Relaxed structures: P21/m Y2S3(10-1) on Pm-3m SrTiO3(100)

1 cell of Y2S3(10-1) on 5 of SrTiO3(100), with [010] along [010]; the film is strained by +3.1% and −2.8% in the plane and −0.2% along its normal. The learned potential PET-MAD placed the film on the substrate, for up to three pairs of terminations. DFT then relaxed up to 6 Å on each side of the interface, with the rest of the substrate held and the rest of the film rigid, and the same atoms of each slab alone.

The interface (75 O, 36 S, 25 Sr, 25 Ti and 24 Y atoms), relaxed in r2SCAN+rVV10:
185
Lattice="3.902 0 0 0 19.5099 0 0 0 51.84" pbc="T T F"
O 1.948 1.948 6.669
O 1.948 5.85 6.669
O 1.948 9.752 6.669
O 1.948 13.654 6.669
O 1.948 17.556 6.669
Sr 0.004 0.002 6.878
Sr 0.004 3.904 6.878
Sr 0.004 7.806 6.878
Sr 0.004 11.708 6.878
Sr 0.004 15.61 6.878
O 3.901 1.949 8.615
Ti 1.952 1.952 8.57
O 1.95 3.9 8.614
Ti 1.952 5.854 8.57
O 3.901 5.851 8.615
O 1.95 7.802 8.614
Ti 1.952 9.756 8.57
O 3.901 9.753 8.615
O 1.95 11.704 8.614
Ti 1.952 13.658 8.57
O 3.901 13.655 8.615
O 1.95 15.606 8.614
Ti 1.952 17.56 8.57
O 3.901 17.557 8.615
O 1.95 19.508 8.614
Sr 0.002 0.001 10.623
O 1.95 1.949 10.581
Sr 0.002 3.903 10.623
O 1.95 5.851 10.581
Sr 0.002 7.805 10.623
O 1.95 9.753 10.581
Sr 0.002 11.707 10.623
O 1.95 13.655 10.581
Sr 0.002 15.609 10.623
O 1.95 17.557 10.581
O 1.951 0 12.516
O 0 1.951 12.516
Ti 1.951 1.951 12.516
O 1.951 3.902 12.516
O 0 5.853 12.516
Ti 1.951 5.853 12.516
O 1.951 7.804 12.516
O 0 9.755 12.516
Ti 1.951 9.755 12.516
O 1.951 11.706 12.516
O 0 13.657 12.516
Ti 1.951 13.657 12.516
O 1.951 15.608 12.516
O 0 17.559 12.516
Ti 1.951 17.559 12.516
Sr 0 0 14.467
O 1.951 1.951 14.467
Sr 0 3.902 14.467
O 1.951 5.853 14.467
Sr 0 7.804 14.467
O 1.951 9.755 14.467
Sr 0 11.706 14.467
O 1.951 13.657 14.467
Sr 0 15.608 14.467
O 1.951 17.559 14.467
O 1.951 0 16.418
O 0 1.951 16.418
Ti 1.951 1.951 16.418
O 1.951 3.902 16.418
O 0 5.853 16.418
Ti 1.951 5.853 16.418
O 1.951 7.804 16.418
O 0 9.755 16.418
Ti 1.951 9.755 16.418
O 1.951 11.706 16.418
O 0 13.657 16.418
Ti 1.951 13.657 16.418
O 1.951 15.608 16.418
O 0 17.559 16.418
Ti 1.951 17.559 16.418
Sr 0 0 18.369
O 1.951 1.951 18.369
Sr 0 3.902 18.369
O 1.951 5.853 18.369
Sr 0 7.804 18.369
O 1.951 9.755 18.369
Sr 0 11.706 18.369
O 1.951 13.657 18.369
Sr 0 15.608 18.369
O 1.951 17.559 18.369
O 1.958 -0.002 20.252
O 0.006 1.955 20.311
Ti 1.943 1.972 20.298
O 0.009 5.84 20.327
Ti 1.935 5.9 20.337
O 1.965 7.797 20.286
O 0.009 9.739 20.318
Ti 1.911 9.771 20.296
O 1.963 11.681 20.323
O 0.012 13.664 20.286
O 1.959 15.641 20.332
Ti 1.939 17.545 20.267
O 0.005 17.57 20.318
O 1.96 3.89 20.379
Ti 1.935 13.646 20.355
Sr 3.9 0.013 22.145
O 1.982 13.67 22.218
O 1.958 1.775 22.271
Sr 3.895 4.024 22.295
O 1.966 5.918 22.302
O 1.955 9.679 22.282
Sr 3.889 15.491 22.305
O 1.949 17.703 22.279
Sr 3.862 7.823 22.374
Sr 3.865 11.758 22.35
O 1.968 3.859 24.036
Ti 1.955 2.103 24.124
Ti 1.858 9.815 24.12
O 1.967 11.689 24.074
O 0.053 13.678 24.085
O 1.959 15.665 24.086
Ti 1.943 17.461 24.076
O 0.008 1.775 24.165
O 0.044 5.816 24.216
O 0.035 9.752 24.189
O 3.897 17.75 24.216
Ti 1.862 5.987 24.265
O 1.975 7.794 24.262
Ti 1.838 13.596 24.326
O 1.951 19.418 24.651
Y 3.9 0.041 25.753
S 2.049 13.561 26.645
S 1.969 2.014 26.671
S 1.956 5.473 27.05
S 0.223 17.608 27.429
Y 0.014 3.608 27.664
Y 0.108 14.919 27.816
S 2.065 9.679 28.552
Y 2.062 7.169 29.156
S 0.093 1.583 29.413
S 2.075 15.862 29.52
S 0.119 13.014 29.818
Y 0.121 17.772 30.133
Y 0.115 10.402 30.317
S 2.076 4.753 30.774
S 0.116 7.642 30.792
Y 2.051 1.964 31.155
Y 2.07 13.879 31.45
S 2.068 18.842 31.699
S 2.066 11.028 32.189
S 0.115 15.886 32.168
Y 0.117 5.599 32.6
S 0.116 2.623 32.998
S 0.115 8.111 33.906
Y 2.066 16.887 33.884
S 2.066 13.879 34.157
Y 2.065 9.787 34.637
S 2.067 5.29 34.723
Y 2.066 2.492 34.987
S 2.067 19.35 35.157
S 0.116 16.582 35.749
Y 0.115 13.929 35.915
S 0.115 11.131 36.183
Y 0.115 6.637 36.269
S 0.115 2.543 36.749
S 2.065 8.313 36.995
Y 0.115 19.046 37.023
S 2.065 13.805 37.907
Y 2.065 10.827 38.306
S 2.067 0.541 38.738
S 0.117 5.399 38.718
S 0.118 17.118 39.145
Y 0.115 2.587 39.533
Y 0.114 14.402 39.796
S 0.114 11.702 39.931
S 2.069 8.908 40.193
Y 2.066 6.155 40.64
Y 2.069 18.084 40.601
S 2.066 3.393 41.277
S 0.117 0.47 41.463
S 2.066 15.027 41.502
Y 0.116 9.609 41.774
S 0.117 6.983 42.297
Y 2.068 1.224 43.234
S 2.071 17.889 43.305
S 0.12 11.798 43.476
Y 2.069 13.634 43.812
Y 0.117 17.681 44.888
S 0.119 0.856 45.085
S 0.119 15.074 45.145

The strained slab of P21/m Y2S3(10-1) alone (36 S and 24 Y atoms), relaxed in r2SCAN+rVV10:
60
Lattice="3.902 0 0 0 19.5099 0 0 0 33.6" pbc="T T F"
S 2.059 14.012 7.248
S 2.064 2.29 7.261
Y 0.113 0.731 8.222
Y 0.108 14.42 8.768
S 0.113 5.732 8.889
Y 2.064 3.943 9.274
S 2.065 18.759 9.265
S 2.062 9.752 9.808
Y 2.063 7.258 10.305
S 0.113 2.234 10.456
S 2.062 15.792 10.489
S 0.111 12.954 11.04
Y 0.112 17.612 11.181
Y 0.111 10.357 11.577
S 0.112 7.658 12.026
S 2.064 4.762 12.056
Y 2.063 1.943 12.394
Y 2.062 13.902 12.597
S 2.062 18.852 12.811
S 2.062 11.07 13.376
S 0.112 15.928 13.355
Y 0.113 5.641 13.787
S 0.112 2.664 14.186
S 0.112 8.153 15.093
Y 2.062 16.929 15.071
S 2.062 13.921 15.345
Y 2.061 9.829 15.824
S 2.063 5.332 15.91
Y 2.062 2.533 16.175
S 2.063 19.392 16.344
S 0.112 16.624 16.936
Y 0.111 13.971 17.102
S 0.111 11.173 17.37
Y 0.111 6.679 17.457
S 0.111 2.585 17.936
S 2.061 8.355 18.182
Y 0.112 19.088 18.21
S 2.062 13.846 19.094
Y 2.062 10.869 19.494
S 2.063 0.583 19.925
S 0.113 5.441 19.905
S 0.115 17.16 20.332
Y 0.111 2.629 20.721
Y 0.11 14.444 20.983
S 0.11 11.744 21.118
S 2.065 8.949 21.38
Y 2.063 6.197 21.827
Y 2.065 18.125 21.788
S 2.063 3.435 22.464
S 0.113 0.512 22.65
S 2.062 15.068 22.689
Y 0.112 9.651 22.961
S 0.114 7.024 23.484
Y 2.065 1.266 24.421
S 2.067 17.93 24.492
S 0.117 11.84 24.663
Y 2.065 13.676 24.999
Y 0.114 17.723 26.075
S 0.115 0.898 26.272
S 0.116 15.116 26.332

The interface (75 O, 36 S, 25 Sr, 25 Ti and 24 Y atoms), relaxed in r2SCAN+rVV10:
185
Lattice="3.902 0 0 0 19.5099 0 0 0 53.76" pbc="T T F"
O 1.948 1.948 6.695
O 1.948 5.85 6.695
O 1.948 9.752 6.695
O 1.948 13.654 6.695
O 1.948 17.556 6.695
Sr 0.004 0.002 6.904
Sr 0.004 3.904 6.904
Sr 0.004 7.806 6.904
Sr 0.004 11.708 6.904
Sr 0.004 15.61 6.904
O 3.901 1.949 8.641
Ti 1.952 1.952 8.595
O 1.95 3.9 8.64
Ti 1.952 5.854 8.595
O 3.901 5.851 8.641
O 1.95 7.802 8.64
Ti 1.952 9.756 8.595
O 3.901 9.753 8.641
O 1.95 11.704 8.64
Ti 1.952 13.658 8.595
O 3.901 13.655 8.641
O 1.95 15.606 8.64
Ti 1.952 17.56 8.595
O 3.901 17.557 8.641
O 1.95 19.508 8.64
Sr 0.002 0.001 10.649
O 1.95 1.949 10.607
Sr 0.002 3.903 10.649
O 1.95 5.851 10.607
Sr 0.002 7.805 10.649
O 1.95 9.753 10.607
Sr 0.002 11.707 10.649
O 1.95 13.655 10.607
Sr 0.002 15.609 10.649
O 1.95 17.557 10.607
O 1.951 0 12.542
O 0 1.951 12.542
Ti 1.951 1.951 12.542
O 1.951 3.902 12.542
O 0 5.853 12.542
Ti 1.951 5.853 12.542
O 1.951 7.804 12.542
O 0 9.755 12.542
Ti 1.951 9.755 12.542
O 1.951 11.706 12.542
O 0 13.657 12.542
Ti 1.951 13.657 12.542
O 1.951 15.608 12.542
O 0 17.559 12.542
Ti 1.951 17.559 12.542
Sr 0 0 14.493
O 1.951 1.951 14.493
Sr 0 3.902 14.493
O 1.951 5.853 14.493
Sr 0 7.804 14.493
O 1.951 9.755 14.493
Sr 0 11.706 14.493
O 1.951 13.657 14.493
Sr 0 15.608 14.493
O 1.951 17.559 14.493
O 1.951 0 16.444
O 0 1.951 16.444
Ti 1.951 1.951 16.444
O 1.951 3.902 16.444
O 0 5.853 16.444
Ti 1.951 5.853 16.444
O 1.951 7.804 16.444
O 0 9.755 16.444
Ti 1.951 9.755 16.444
O 1.951 11.706 16.444
O 0 13.657 16.444
Ti 1.951 13.657 16.444
O 1.951 15.608 16.444
O 0 17.559 16.444
Ti 1.951 17.559 16.444
Sr 0 0 18.395
O 1.951 1.951 18.395
Sr 0 3.902 18.395
O 1.951 5.853 18.395
Sr 0 7.804 18.395
O 1.951 9.755 18.395
Sr 0 11.706 18.395
O 1.951 13.657 18.395
Sr 0 15.608 18.395
O 1.951 17.559 18.395
Ti 1.942 1.944 20.297
O 1.957 3.864 20.266
O 0.011 5.847 20.279
Ti 1.937 5.862 20.348
O 0.006 9.777 20.338
O 1.961 11.739 20.33
Ti 1.916 13.631 20.318
O 0.008 13.688 20.341
O 1.962 15.634 20.344
Ti 1.929 17.536 20.327
O 0.009 17.584 20.345
O 1.96 0.018 20.397
O 0.005 1.916 20.356
O 1.957 7.814 20.377
Ti 1.913 9.748 20.369
Sr 3.893 3.89 22.144
O 1.985 5.705 22.22
Sr 3.853 7.8 22.341
O 1.956 9.838 22.302
O 1.956 13.7 22.303
O 1.963 17.579 22.314
O 1.952 2.134 22.38
Sr 3.856 11.659 22.389
Sr 3.869 15.585 22.385
Sr 3.891 19.482 22.368
O 0.049 5.63 23.706
O 1.942 7.8 24
Ti 1.873 13.597 24.136
O 1.963 0.14 24.172
Ti 1.949 1.927 24.202
Ti 1.83 5.9 24.178
O 0.036 9.752 24.214
O 1.966 11.742 24.178
O 0.031 13.694 24.222
O 1.973 15.671 24.228
Ti 1.891 17.49 24.158
O 0.035 17.643 24.215
Ti 1.818 9.751 24.26
O 0.003 2.232 24.392
O 1.954 4.023 24.944
S 3.885 6.639 26.025
Y 3.889 3.845 26.307
S 1.926 9.988 27.098
Y 1.933 7.187 27.595
S 3.871 1.654 27.823
S 1.938 4.616 28.136
Y 3.874 10.472 28.931
S 3.877 7.719 29.417
Y 1.92 2.325 29.616
S 3.866 13.047 29.952
S 1.914 17.417 30.354
Y 1.915 14.72 30.943
S 1.92 10.088 30.973
Y 1.919 7.169 31.291
S 1.916 4.515 31.428
S 3.869 1.568 31.494
Y 3.864 18.391 31.934
Y 3.867 11.336 32.549
S 3.866 15.684 32.615
S 3.868 7.18 32.972
Y 3.869 4.173 33.246
S 1.916 12.95 33.217
S 1.917 18.441 34.129
Y 1.917 15.464 34.529
S 3.87 10.036 34.94
S 1.918 5.178 34.961
S 3.872 2.245 35.367
Y 3.867 7.135 35.714
Y 3.867 19.106 36.048
S 3.867 16.336 36.152
S 1.92 13.537 36.522
Y 1.918 10.766 36.626
Y 1.919 3.228 36.958
S 1.916 8.118 37.307
S 1.917 0.328 37.733
S 3.869 5.186 37.711
Y 3.87 14.408 38.144
S 3.869 11.432 38.542
Y 1.917 6.187 39.428
S 3.869 16.921 39.449
S 1.917 3.179 39.701
Y 1.917 18.653 40.137
S 1.918 14.094 40.249
Y 1.917 11.25 40.628
S 1.916 8.633 40.767
S 3.869 5.916 41.241
Y 3.868 3.29 41.498
S 3.868 0.371 41.601
Y 3.868 15.466 41.641
S 3.867 11.322 42.367
Y 3.866 8.494 42.69
S 1.918 16.958 42.673
S 1.916 2.745 43.451
Y 1.916 0.06 43.733
S 3.865 5.534 44.317
S 1.915 8.691 44.565
S 3.866 0.352 45.449
Y 3.865 3.082 45.53
Y 1.911 6.373 45.678
S 1.914 4.042 47.042

The strained slab of P21/m Y2S3(10-1) alone (36 S and 24 Y atoms), relaxed in r2SCAN+rVV10:
60
Lattice="3.902 0 0 0 19.5099 0 0 0 34.56" pbc="T T F"
S 3.843 6.446 6.578
Y 3.842 4.08 7.806
Y 1.892 7.42 8.122
S 1.893 10.109 8.186
S 3.844 1.774 8.955
S 1.892 4.837 9.248
Y 3.844 10.46 9.923
S 3.844 7.677 10.158
Y 1.893 2.328 10.795
S 3.844 13.04 10.967
S 1.894 17.449 11.319
Y 1.893 14.701 11.888
S 1.893 10.049 11.997
Y 1.894 7.245 12.132
S 1.895 4.543 12.376
S 3.844 1.575 12.572
Y 3.845 18.344 12.912
Y 3.844 11.344 13.502
S 3.845 15.68 13.562
S 3.845 7.189 13.909
Y 3.846 4.183 14.183
S 1.893 12.959 14.155
S 1.894 18.451 15.067
Y 1.894 15.473 15.466
S 1.895 5.188 15.898
S 3.847 10.046 15.878
S 3.849 2.255 16.305
Y 3.844 7.145 16.652
Y 3.844 19.116 16.986
S 3.844 16.345 17.089
S 1.897 13.546 17.46
Y 1.895 10.776 17.563
Y 1.897 3.238 17.895
S 1.893 8.127 18.245
S 3.846 5.195 18.649
S 1.894 0.337 18.67
Y 3.847 14.418 19.081
S 3.846 11.441 19.48
Y 1.894 6.196 20.365
S 3.846 16.93 20.387
S 1.894 3.188 20.638
Y 1.894 18.663 21.075
S 1.895 14.104 21.186
Y 1.894 11.259 21.566
S 1.893 8.643 21.705
S 3.846 5.926 22.178
Y 3.845 3.299 22.435
S 3.845 0.381 22.538
Y 3.845 15.476 22.578
S 3.844 11.332 23.305
Y 3.843 8.504 23.628
S 1.895 16.967 23.611
S 1.893 2.754 24.388
Y 1.893 0.07 24.67
S 3.842 5.543 25.255
S 1.892 8.7 25.503
S 3.843 0.362 26.386
Y 3.842 3.091 26.468
Y 1.888 6.383 26.615
S 1.891 4.052 27.979

The interface (75 O, 36 S, 25 Sr, 25 Ti and 24 Y atoms), relaxed in r2SCAN+rVV10:
185
Lattice="3.902 0 0 0 19.5099 0 0 0 56" pbc="T T F"
O 1.989 0.035 7.619
O 0.046 1.98 7.625
O 1.989 3.937 7.619
O 0.046 5.881 7.625
O 1.989 7.839 7.619
O 0.046 9.783 7.625
O 1.989 11.741 7.619
O 0.046 13.685 7.625
O 1.989 15.643 7.619
O 0.046 17.587 7.625
Ti 1.89 1.905 7.713
Ti 1.89 5.806 7.713
Ti 1.89 9.708 7.713
Ti 1.89 13.61 7.713
Ti 1.89 17.512 7.713
Sr 3.867 3.886 9.453
Sr 3.867 7.787 9.453
Sr 3.867 11.69 9.453
Sr 3.867 15.591 9.453
Sr 3.867 19.494 9.453
O 1.97 1.957 9.554
O 1.97 5.859 9.554
O 1.97 9.761 9.554
O 1.97 13.663 9.554
O 1.97 17.565 9.554
O 1.979 0 11.505
Ti 1.908 1.948 11.521
O 0.022 1.952 11.504
O 1.979 3.902 11.505
Ti 1.908 5.85 11.521
O 0.022 5.854 11.504
O 1.979 7.804 11.505
O 0.022 9.756 11.504
Ti 1.908 9.752 11.521
O 1.979 11.707 11.505
O 0.022 13.658 11.504
Ti 1.908 13.654 11.521
O 1.979 15.608 11.505
O 0.022 17.56 11.504
Ti 1.908 17.556 11.521
Sr 0 0 13.443
O 1.951 1.951 13.443
Sr 0 3.902 13.443
O 1.951 5.853 13.443
Sr 0 7.804 13.443
O 1.951 9.755 13.443
Sr 0 11.706 13.443
O 1.951 13.657 13.443
Sr 0 15.608 13.443
O 1.951 17.559 13.443
O 1.951 0 15.394
O 0 1.951 15.394
Ti 1.951 1.951 15.394
O 1.951 3.902 15.394
O 0 5.853 15.394
Ti 1.951 5.853 15.394
O 1.951 7.804 15.394
O 0 9.755 15.394
Ti 1.951 9.755 15.394
O 1.951 11.706 15.394
O 0 13.657 15.394
Ti 1.951 13.657 15.394
O 1.951 15.608 15.394
O 0 17.559 15.394
Ti 1.951 17.559 15.394
Sr 0 0 17.345
O 1.951 1.951 17.345
Sr 0 3.902 17.345
O 1.951 5.853 17.345
Sr 0 7.804 17.345
O 1.951 9.755 17.345
Sr 0 11.706 17.345
O 1.951 13.657 17.345
Sr 0 15.608 17.345
O 1.951 17.559 17.345
O 1.951 0 19.296
O 0 1.951 19.296
Ti 1.951 1.951 19.296
O 1.951 3.902 19.296
O 0 5.853 19.296
Ti 1.951 5.853 19.296
O 1.951 7.804 19.296
O 0 9.755 19.296
Ti 1.951 9.755 19.296
O 1.951 11.706 19.296
O 0 13.657 19.296
Ti 1.951 13.657 19.296
O 1.951 15.608 19.296
O 0 17.559 19.296
Ti 1.951 17.559 19.296
O 1.951 1.945 21.228
Sr 0 3.868 21.209
O 1.951 5.894 21.223
Sr 0 7.674 21.236
Sr 0 11.821 21.221
O 1.951 13.561 21.219
Sr 0 15.647 21.206
O 1.951 17.611 21.213
Sr 0 19.506 21.189
O 1.951 9.788 21.338
O 1.951 15.639 23.014
O 1.951 3.889 23.142
O 1.951 0.006 23.199
O 0 1.948 23.199
Ti 1.951 1.932 23.241
O 0 5.84 23.183
O 1.951 7.812 23.242
Ti 1.951 9.715 23.164
O 0 13.609 23.159
O 0 17.573 23.193
Ti 1.952 17.559 23.23
Ti 1.951 5.794 23.277
Ti 1.951 13.757 23.265
O 1.951 11.628 23.441
O 0 9.72 23.459
Sr 0 3.847 25.006
Sr 0 11.796 24.986
Sr 0.001 19.503 24.959
O 1.951 1.966 25.136
O 1.951 5.734 25.124
Sr 0 7.678 25.08
O 1.952 14.008 25.051
O 1.951 17.552 25.115
Sr 0.001 15.711 25.153
O 1.951 9.222 25.837
S 1.952 12.22 27.247
Y 1.952 9.53 27.915
S 0.001 15.688 28.572
Y 0.001 12.902 28.83
S 1.952 7.255 29.294
S 0.001 10.291 29.528
Y 1.952 16.087 30.355
S 1.952 13.306 30.724
Y 0.001 7.93 31.068
S 1.952 18.673 31.347
S 0.001 3.533 31.73
Y 0.001 0.824 32.323
S 0.001 15.685 32.405
Y 0.001 12.812 32.633
S 0.002 10.145 32.787
S 1.952 7.192 32.934
Y 1.952 4.489 33.316
Y 1.952 16.954 33.939
S 1.952 1.795 33.991
S 1.952 12.801 34.343
Y 1.953 9.794 34.617
S 0.001 18.571 34.588
S 0.001 4.553 35.5
Y 0.001 1.575 35.9
S 0.003 10.799 36.332
S 1.954 15.657 36.311
S 1.956 7.866 36.738
Y 1.951 12.756 37.085
Y 1.952 5.217 37.419
S 1.952 2.447 37.523
S 0.004 19.158 37.893
Y 0.003 16.388 37.997
Y 0.004 8.849 38.329
S 0 13.739 38.678
S 0.002 5.949 39.104
S 1.953 10.807 39.082
Y 1.954 0.519 39.514
S 1.954 17.053 39.913
S 1.953 3.032 40.82
Y 0.002 11.808 40.799
S 0.001 8.8 41.072
Y 0.002 4.764 41.508
S 0.003 0.205 41.62
Y 0.001 16.871 41.999
S 0 14.255 42.138
S 1.954 11.538 42.612
Y 1.952 8.911 42.869
Y 1.953 1.577 43.011
S 1.953 5.993 42.972
S 1.952 16.944 43.738
S 0.002 3.069 44.044
Y 1.95 14.115 44.061
S 0 8.366 44.822
Y 0.001 5.681 45.104
S 1.949 11.155 45.688
S 0 14.312 45.936
S 1.95 5.973 46.82
Y 1.949 8.703 46.901
Y 3.897 11.995 47.049
S 3.901 9.664 48.413
